Relaxed structures from a DFT study of Br on O's site in SiO2 (P3221)

They can include metastable forms and reference structures, such as a clean host or a free molecule. Learned potentials proposed many of the starting structures, and made any amorphous part.

A periodic cell (BrO95Si48, charge +1), relaxed in HSE06:
144
Lattice="-12.2981 4.2602 0 -2.4596 -12.7805 0 7.3788 4.2602 10.8321" pbc="T T T"
Si -6.058 -10.515 0.027
Si -13.454 -6.281 0.008
Si -8.529 -6.273 0.014
Si -3.644 -6.281 0.045
Si -6.01 -1.983 0.022
O -7.075 2.382 0.453
O -11.992 -6.021 0.63
O -9.514 -1.767 0.618
O -4.546 -1.808 0.647
O -11.969 2.466 0.621
O -4.607 -10.278 0.681
O -2.179 -6.061 0.669
O -7.078 -6.011 0.654
O -2.104 -2.586 1.148
O -11.988 -2.462 1.111
O -7.052 -2.48 1.146
O -2.142 -11.051 1.18
O -4.637 -6.761 1.221
O -9.531 -6.747 1.18
O -9.517 1.746 1.161
O -4.622 1.812 1.194
Si -6.135 2.019 1.704
Si -3.585 -10.765 1.825
Si -10.993 -6.499 1.804
Si -6.098 -6.504 1.837
Si -1.126 -6.506 1.805
Si -8.514 -2.252 1.788
Si -3.554 -2.339 1.794
Si -10.976 1.99 1.799
O -11.499 -7.887 2.437
O -4.128 -3.693 2.433
O -9.037 -3.625 2.445
O -6.65 -7.874 2.489
O -1.565 -7.896 2.497
O -11.483 0.622 2.471
O -6.603 0.683 2.464
O -1.662 0.655 2.501
O -6.244 3.265 2.727
O -8.452 -1.123 2.935
O 1.383 -1.13 2.938
O -3.479 -9.622 2.961
O -10.931 -5.368 2.952
O -6.032 -5.391 2.999
O -1.067 -5.376 2.952
O -3.463 -1.225 2.955
Si -7.765 -8.466 3.482
Si -2.531 -8.503 3.627
Si -5.073 -4.255 3.614
Si -9.998 -4.223 3.597
Si -0.141 -4.243 3.62
Si -2.588 -0.056 3.597
Si -7.54 0.02 3.599
Si -9.97 4.256 3.583
O -8.62 -7.31 4.184
O -10.936 -3.073 4.217
O -5.994 -3.099 4.248
O -1.076 -3.088 4.246
O -3.638 1.029 4.2
O 1.401 1.148 4.227
O -3.464 -7.354 4.271
O -8.494 1.131 4.262
O -4.559 3.486 4.664
O -1.666 -9.17 4.829
O -4.117 -4.854 4.766
O 0.754 -4.864 4.81
O -9.096 -4.829 4.792
O -6.596 -0.601 4.753
O -1.688 -0.598 4.813
O -9.06 3.636 4.76
Si -4.007 2.132 5.257
Si 1.285 -6.258 5.417
Si -8.572 -6.227 5.385
Si -3.589 -6.219 5.418
Si -6.094 -1.984 5.409
Si -1.169 -2 5.431
Si 1.396 2.234 5.404
Si -8.575 2.251 5.416
O -7.072 -6.057 5.941
Br -2.088 3.085 5.994
O -2.158 -5.989 6.106
O -9.565 -1.771 6.077
O -4.643 -1.735 6.061
O 0.269 -1.74 6.096
O -7.123 2.484 6.079
O 2.837 2.484 6.05
O 0.283 -6.8 6.563
O -4.628 -6.713 6.553
O -7.103 -2.475 6.568
O -2.19 -2.511 6.568
O 2.726 -2.489 6.582
O -4.732 1.611 6.562
O 0.462 1.631 6.608
O -7.028 6.04 6.609
Si -6.107 -6.491 7.157
Si -1.148 -6.527 7.24
Si -8.557 -2.27 7.232
Si -3.646 -2.269 7.207
Si 1.284 -2.239 7.245
Si 3.811 1.999 7.249
Si -6.165 1.964 7.261
Si -0.853 1.823 7.461
O -4.173 -3.647 7.839
O -1.653 0.519 7.842
O -4.145 4.896 7.799
O -1.698 -7.912 7.875
O 3.248 -7.918 7.882
O 0.775 -3.616 7.895
O -6.684 0.608 7.918
O 3.293 0.616 7.892
O -6.093 -5.362 8.303
O -1.044 -5.43 8.412
O 3.786 -5.432 8.415
O -3.567 -1.159 8.381
O 1.372 -1.099 8.386
O -5.972 3.104 8.37
O 3.835 3.122 8.402
O -0.818 2.901 8.616
Si -5.118 -4.276 8.984
Si -2.627 -0.046 9.04
Si 2.336 0.011 9.044
Si -5.041 4.266 8.985
Si 2.321 -8.527 9.054
Si -0.134 -4.268 9.053
Si -7.598 -0.034 9.082
Si -0.044 4.242 9.118
O -3.508 1.156 9.628
O -5.981 5.392 9.635
O 1.394 -7.389 9.715
O 3.771 -3.154 9.73
O -6.009 -3.135 9.678
O -1.087 -3.145 9.702
O 1.407 1.187 9.655
O -1.158 5.265 9.651
O -4.188 -4.977 10.097
O -4.075 3.653 10.121
O 0.818 -4.875 10.203
O -6.632 -0.646 10.217
O -1.678 -0.639 10.189
O 3.228 -0.638 10.219
O 5.706 3.612 10.211
O 0.94 3.729 10.281
Si 6.25 2.225 10.818
Si -3.587 2.276 10.797
Si -1.201 6.444 10.76

A periodic cell (BrO95Si48, charge -1), relaxed in HSE06:
144
Lattice="-12.2981 4.2602 0 -2.4596 -12.7805 0 7.3788 4.2602 10.8321" pbc="T T T"
Si -6.078 -10.562 0.026
Si -8.386 -6.24 0.011
O -6.899 -5.981 0.577
O -2.1 -6.015 0.566
O -4.589 -1.828 0.635
O -12.038 2.455 0.649
O -4.651 -10.291 0.69
O -9.541 -1.691 0.683
O -7.057 2.331 0.678
O -11.872 -6.454 0.885
Si -13.175 -7.508 0.999
O -11.967 -2.53 1.148
O -9.581 1.699 1.074
O -9.263 -6.754 1.248
O -4.507 -6.675 1.242
O -2.161 -2.574 1.167
O -7.073 -2.411 1.169
O -4.594 1.671 1.182
O -2.216 -10.862 1.251
Si -1.146 -6.555 1.758
Si -5.994 -6.469 1.821
Si -3.604 -2.294 1.818
Si -8.521 -2.175 1.832
Si -11.015 1.91 1.781
Si -6.026 1.955 1.849
Si -3.654 -10.737 1.878
Si -10.705 -6.679 1.965
O -11.57 0.495 2.334
O -6.53 -7.854 2.43
O -1.726 -7.913 2.387
O -8.984 -3.563 2.491
O -4.131 -3.644 2.514
O -1.686 0.647 2.532
O -6.502 0.607 2.574
O -10.969 -8.047 2.76
O -3.543 -1.147 2.942
O -5.921 3.149 2.922
O -3.66 -9.598 3.029
O -1.104 -5.47 2.955
O -10.738 -5.43 2.992
O -6.017 -5.359 2.995
O -8.472 -1.051 2.983
O 1.399 -1.394 3.052
Si -10.043 4.28 3.271
Si -7.464 -8.49 3.582
Si -2.632 -8.493 3.589
Si -0.16 -4.313 3.56
Si -9.891 -4.246 3.635
Si -2.627 -0.028 3.645
Si -5.087 -4.231 3.672
Si -7.539 0.063 3.679
O 1.387 1.255 3.968
O -3.516 -7.313 4.239
O -1.085 -3.18 4.236
O -8.447 1.255 4.236
O -8.367 -7.342 4.256
O -10.903 -3.161 4.261
O -6 -3.071 4.311
O -3.589 1.085 4.295
O -1.678 -9.108 4.734
O 0.808 -4.906 4.709
O -4.06 3.644 4.719
O -8.939 -4.827 4.804
O -1.743 -0.71 4.809
O -9.394 3.711 4.752
O -4.189 -4.864 4.851
O -6.679 -0.604 4.864
Si 1.312 2.226 5.237
Si -8.675 2.435 5.331
Si -3.619 -6.251 5.438
Si 1.313 -6.273 5.386
Si -8.491 -6.243 5.428
Si -1.234 -2.107 5.436
Si -3.673 2.244 5.41
Si -6.107 -1.966 5.487
O -7.212 2.839 5.937
O -9.533 -1.789 6.037
O 2.726 2.459 5.983
O -7.057 -6.025 6.124
O -2.173 -5.976 6.084
O -4.668 -1.683 6.144
O -2.254 2.415 6.141
O 0.172 -1.857 6.162
O 0.269 1.664 6.343
O -2.296 -2.661 6.528
O 2.726 -2.467 6.528
O -4.811 1.827 6.47
O -7.096 6.044 6.534
O -4.605 -6.823 6.581
O 0.299 -6.726 6.55
O -7.093 -2.492 6.649
Si -1.096 1.92 7.143
Si -6.271 2.168 7.055
Si -1.142 -6.481 7.214
Si -8.567 -2.254 7.241
Si 1.299 -2.274 7.229
Si 3.732 2.008 7.154
Si -6.05 -6.581 7.251
Si -3.672 -2.26 7.279
O -7.019 0.819 7.511
O -4.15 4.806 7.838
O -1.636 -7.866 7.85
O 3.244 -7.894 7.901
O 0.889 -3.674 7.922
O -1.516 0.548 7.865
O 3.23 0.651 7.862
O -4.358 -3.514 8.005
O -0.92 3.034 8.292
O -6.09 3.124 8.344
O 3.796 3.152 8.297
O -5.948 -5.521 8.449
O -1.057 -5.366 8.373
O 3.722 -5.356 8.368
O -3.391 -1.137 8.389
O 1.39 -1.143 8.379
Si -7.68 0.159 8.819
Si 2.28 -8.543 9.018
Si -0.101 -4.263 9.048
Si -2.466 -0.005 9.039
Si 2.315 0.003 9.018
Si -5.105 4.217 8.998
Si -0.065 4.198 8.98
Si -5.066 -4.377 9.175
O -6.015 5.371 9.647
O 1.366 -7.394 9.674
O -1.001 -3.08 9.663
O 3.707 -3.071 9.656
O 1.35 1.104 9.688
O -3.366 1.176 9.653
O -1.073 5.22 9.687
O -3.876 -5.035 10.045
Br -6.022 -0.443 10.038
O 0.908 3.623 10.128
O 0.751 -4.921 10.243
O -6.009 -3.614 10.206
O -1.577 -0.604 10.24
O 3.27 -0.576 10.187
O -4.179 3.586 10.154
O 5.626 3.566 10.185
Si 3.788 -1.958 10.827
Si 1.332 2.244 10.826
Si 6.197 2.207 10.825
Si -3.584 2.255 10.829
Si -1.104 6.377 10.809

A periodic cell (BrO95Si48, charge +1), relaxed in HSE06:
144
Lattice="-12.2981 4.2602 0 -2.4596 -12.7805 0 7.3788 4.2602 10.8321" pbc="T T T"
Si -6.073 -10.559 0.007
Si -8.472 -6.299 0.033
Si -3.642 -6.195 0.018
Si -6.063 -1.995 0.025
Si -13.352 -6.652 0.134
O -4.608 -10.311 0.643
O -7.004 -6.03 0.629
O -2.142 -6.048 0.576
O -11.992 2.468 0.598
O -7.056 2.459 0.635
O -11.904 -6.453 0.728
O -4.6 -1.783 0.662
O -9.507 -1.688 0.678
O -11.973 -2.447 1.138
O -2.196 -11.13 1.191
O -9.393 -6.838 1.249
O -4.573 -6.717 1.215
O -7.065 -2.473 1.195
O -2.147 -2.525 1.172
O -4.601 1.712 1.171
O -9.527 1.756 1.158
Si -3.65 -10.801 1.838
Si -6.046 -6.503 1.837
Si -1.138 -6.478 1.777
Si -3.602 -2.283 1.825
Si -8.518 -2.224 1.838
Si -10.989 2.015 1.777
Si -6.056 1.982 1.808
Si -10.832 -6.682 1.927
O -1.628 -7.867 2.43
O -9.059 -3.61 2.45
O -6.552 -7.891 2.466
O -4.128 -3.658 2.477
O 0.802 -3.598 2.475
O -6.596 0.626 2.482
O -1.702 0.621 2.5
O -11.286 -8.021 2.677
O -3.497 -9.639 2.932
O -10.889 -5.421 2.918
O -1.1 -5.342 2.911
O 1.358 -1.055 2.864
O -5.968 3.121 2.942
O -6.019 -5.38 2.992
O -3.527 -1.177 2.997
O -8.458 -1.127 3.018
Si -7.503 -8.525 3.603
Si -2.576 -8.487 3.581
Si -9.983 -4.268 3.593
Si -5.071 -4.252 3.644
Si -0.147 -4.244 3.604
Si -7.523 0.019 3.649
Si -10.015 4.254 3.649
Si -2.616 -0.032 3.658
O -8.456 -7.396 4.242
O -3.522 -7.342 4.189
O -10.959 -3.165 4.238
O 1.375 1.223 4.152
O -5.989 -3.1 4.294
O -1.08 -3.124 4.28
O -3.563 1.1 4.295
O -8.451 1.167 4.302
O 0.776 -4.915 4.742
O -1.669 -9.097 4.764
O -9.054 -4.893 4.753
O -4.156 -4.884 4.812
O -6.583 -0.597 4.806
O -1.658 -0.632 4.809
O -4.113 3.625 4.763
O -9.32 3.586 4.926
Si -8.541 -6.275 5.398
Si -3.62 -6.282 5.399
Si 1.279 -6.297 5.388
Si -6.06 -1.976 5.446
Si -1.138 -2.016 5.448
Si -3.637 2.24 5.428
Si 1.3 2.283 5.373
Si -8.59 2.272 5.464
O -7.085 -6.034 6.04
O -9.55 -1.816 6.021
O 2.753 2.485 6.03
O -7.132 2.722 5.999
O -2.181 -6.042 6.076
O 0.328 -1.804 6.084
O -4.613 -1.729 6.107
O -2.208 2.446 6.127
O -4.635 -6.865 6.509
O 0.288 1.746 6.506
O -4.711 1.772 6.543
O 0.29 -6.768 6.566
O -7.072 -2.454 6.618
O -2.148 -2.508 6.605
O -7.092 6.011 6.554
O 2.802 -2.57 6.679
Si -6.157 2.119 7.124
Si -6.079 -6.6 7.161
Si -1.161 -6.535 7.223
Si -8.562 -2.298 7.19
Si -3.598 -2.247 7.247
Si -1.132 1.964 7.227
Si 3.752 1.997 7.198
Si 1.317 -2.278 7.265
O -6.889 0.744 7.599
O -4.195 4.819 7.797
O -1.659 -7.918 7.871
O -9.034 -3.662 7.877
O 0.804 -3.657 7.911
O -4.147 -3.625 7.876
O -1.584 0.569 7.899
O 3.226 0.631 7.867
O -5.945 -5.507 8.338
O -1.083 -5.414 8.382
O 3.725 -5.406 8.365
O -3.502 -1.135 8.416
O 1.384 -1.141 8.406
O -6.035 3.072 8.414
O -1.032 3.073 8.39
O 3.825 3.122 8.351
Si 4.47 -4.071 8.748
Si 2.306 -8.546 9.022
Si -5.033 -4.368 8.984
Si -0.147 -4.291 9.048
Si 2.294 0.029 9.035
Si -5.082 4.237 9.01
Si -0.12 4.231 9.033
Si -2.532 -0.017 9.06
O 3.667 -3.043 9.639
O 1.386 -7.397 9.664
O -6.062 -3.309 9.681
O -1.073 -3.145 9.696
O -3.435 1.159 9.695
O 1.351 1.155 9.683
O -6.02 5.368 9.66
O -1.082 5.353 9.67
O -4.105 3.648 10.146
O -4.095 -4.932 10.16
O 0.782 -4.916 10.209
O 3.239 -0.555 10.214
Br -6.093 -0.27 10.193
O 0.817 3.649 10.209
O 5.689 3.603 10.182
O -1.669 -0.667 10.255
Si 6.214 2.224 10.823
Si -3.555 2.302 10.831
Si -1.129 6.47 10.827

A periodic cell (BrO95Si48, net moment 1 μB), relaxed in HSE06:
144
Lattice="-12.2981 4.2602 0 -2.4596 -12.7805 0 7.3788 4.2602 10.8321" pbc="T T T"
Si -6.09 -10.551 0.011
Si -8.484 -6.294 0.04
Si -3.622 -6.212 0.006
Si -6.062 -2.006 0.025
Si -1.174 -2.044 0.001
Si -13.234 -7.465 0.518
O -7.003 -6.04 0.615
O -2.143 -6.008 0.607
O -7.047 2.453 0.616
O -4.661 -10.259 0.678
O -4.603 -1.796 0.666
O -9.505 -1.696 0.658
O -12.024 2.476 0.652
O -11.948 -6.495 0.813
O -11.952 -2.456 1.138
O -9.53 1.806 1.106
O -2.255 -11.084 1.153
O -4.568 -6.72 1.208
O -2.163 -2.554 1.166
O -7.069 -2.457 1.201
O -4.617 1.675 1.16
O -9.385 -6.814 1.272
Si -3.662 -10.78 1.826
Si -6.04 -6.508 1.823
Si -1.123 -6.493 1.764
Si -3.608 -2.299 1.83
Si -8.53 -2.216 1.831
Si -10.968 2.029 1.787
Si -6.062 1.971 1.797
Si -10.832 -6.681 1.957
O -1.616 -7.864 2.442
O -6.551 -7.893 2.461
O -4.139 -3.665 2.49
O -9.053 -3.603 2.454
O -11.444 0.646 2.457
O -6.62 0.623 2.469
O -1.748 0.643 2.488
O -8.74 4.748 2.758
O -1.051 -5.358 2.909
O 1.411 -1.11 2.944
O -5.96 3.111 2.928
O -3.508 -9.643 2.954
O -10.87 -5.42 2.956
O -6.031 -5.384 2.981
O -3.528 -1.191 2.997
O -8.489 -1.11 3.005
Si -7.497 -8.536 3.596
Si -2.569 -8.495 3.572
Si -9.961 -4.265 3.609
Si -5.088 -4.261 3.65
Si -0.102 -4.253 3.588
Si -7.547 0.028 3.642
Si -2.626 -0.033 3.651
Si -9.966 4.244 3.681
O 1.407 1.223 4.136
O -8.451 -7.413 4.245
O -3.515 -7.346 4.18
O -1.035 -3.121 4.249
O -10.921 -3.16 4.272
O -6.001 -3.107 4.304
O -3.587 1.07 4.318
O -8.458 1.19 4.291
O 0.814 -4.906 4.743
O -4.104 3.607 4.75
O -1.664 -9.101 4.764
O -9.012 -4.894 4.751
O -4.177 -4.902 4.816
O -6.606 -0.602 4.785
O -1.644 -0.637 4.782
O -9.308 3.605 4.989
Si -8.526 -6.286 5.395
Si -3.619 -6.296 5.392
Si 1.312 -6.281 5.41
Si -6.07 -1.965 5.445
Si -1.129 -2.022 5.424
Si -3.644 2.226 5.436
Si 1.313 2.278 5.358
Si -8.584 2.268 5.485
O -7.065 -6.066 6.028
O 2.757 2.486 6.037
O -7.12 2.715 5.999
O -2.181 -6.044 6.065
O -9.531 -1.797 6.06
O 0.317 -1.803 6.098
O -4.61 -1.688 6.066
O -2.203 2.425 6.119
O -4.621 -6.905 6.501
O -2.167 -2.532 6.548
O 0.297 1.723 6.478
O 0.296 -6.745 6.571
O -7.06 -2.439 6.629
O -4.707 1.784 6.565
O -7.084 6.017 6.552
O 2.785 -2.591 6.664
Si -6.169 2.093 7.142
Si -6.064 -6.633 7.153
Si -1.16 -6.527 7.216
Si -8.534 -2.249 7.244
Si -3.607 -2.239 7.205
Si -1.119 1.938 7.208
Si 3.762 2.007 7.203
Si 1.318 -2.286 7.268
O -6.913 0.733 7.574
O -4.197 -3.616 7.791
O -4.19 4.792 7.789
O -1.648 -7.916 7.86
O 0.779 -3.652 7.921
O -9.006 -3.64 7.897
O -1.557 0.546 7.887
O 3.24 0.649 7.891
O -5.925 -5.541 8.321
O 3.844 3.145 8.34
O -1.107 -5.406 8.374
O 3.751 -5.373 8.4
O -3.466 -1.15 8.382
O 1.4 -1.139 8.399
O -6.056 3.079 8.412
O -1.004 3.052 8.365
Si -5.026 -4.368 8.938
Si -7.685 0.157 8.862
Si 2.326 -8.528 9.026
Si -2.526 -0.027 9.045
Si 2.308 0.02 9.046
Si -5.086 4.224 9.005
Si -0.102 4.211 9.015
Si -0.176 -4.284 9.052
O 3.693 -3.024 9.621
O 1.396 -7.384 9.665
O -6.017 -3.376 9.736
O -1.103 -3.14 9.699
O 1.346 1.137 9.692
O -3.406 1.173 9.656
O -1.077 5.305 9.67
O -5.996 5.379 9.657
O -3.985 -4.952 10.028
O -4.11 3.638 10.142
O 0.728 -4.92 10.222
O 3.243 -0.554 10.231
Br -6.086 -0.329 10.215
O 0.842 3.636 10.187
O 5.677 3.596 10.197
O -1.67 -0.661 10.256
Si -3.558 2.285 10.812
Si -1.109 6.47 10.78
